Relaxed crystal structures

Mn3Fe5 (Cmmm), relaxed in r2SCAN:
{"group": "Cmmm", "cell": {"a": 7.966, "b": 8.199, "c": 3.022}, "sites": [["Mn", "2a", 0, 0, 0], ["Mn", "4h", 0.2468, 0, 0.5], ["Fe", "2b", 0.5, 0, 0], ["Fe", "4e", 0.25, 0.25, 0], ["Fe", "4j", 0, 0.2588, 0.5]]}

MnFeGa (P4/mmm), relaxed in r2SCAN:
{"group": "P4/mmm", "cell": {"a": 2.65, "c": 11.354}, "sites": [["Mn", "1a", 0, 0, 0], ["Fe", "2h", 0.5, 0.5, 0.169], ["Ga", "2g", 0, 0, 0.333], ["Mn", "1d", 0.5, 0.5, 0.5]]}

MgMnFe (Amm2), relaxed in r2SCAN:
{"group": "Amm2", "cell": {"a": 8.178, "b": 5.162, "c": 8.749}, "sites": [["Mg", "4c", 0.1936, 0, 0], ["Mg", "4c", 0.3164, 0, 0.332], ["Mn", "2a", 0, 0, 0.4903], ["Mn", "2b", 0.5, 0, 0.839], ["Mn", "4d", 0, 0.2557, 0.2477], ["Fe", "4c", 0.2576, 0, 0.661], ["Fe", "4e", 0.5, 0.2452, 0.5871]]}

Mn2Fe3Al4 (P-3m1), relaxed in r2SCAN:
{"group": "P-3m1", "cell": {"a": 4.184, "c": 7.763}, "sites": [["Mn", "2d", "1/3", "2/3", 0.2116], ["Fe", "1a", 0, 0, 0], ["Fe", "2d", "1/3", "2/3", 0.5384], ["Al", "2c", 0, 0, 0.3345], ["Al", "2d", "1/3", "2/3", 0.8839]]}

Mn2Fe3Al4 (I4/mmm), relaxed in r2SCAN:
{"group": "I4/mmm", "cell": {"a": 2.661, "c": 33.002}, "sites": [["Fe", "2a", 0, 0, 0], ["Fe", "4e", 0, 0, 0.1112], ["Mn", "4e", 0, 0, 0.2225], ["Al", "4e", 0, 0, 0.333], ["Al", "4e", 0, 0, 0.4445]]}
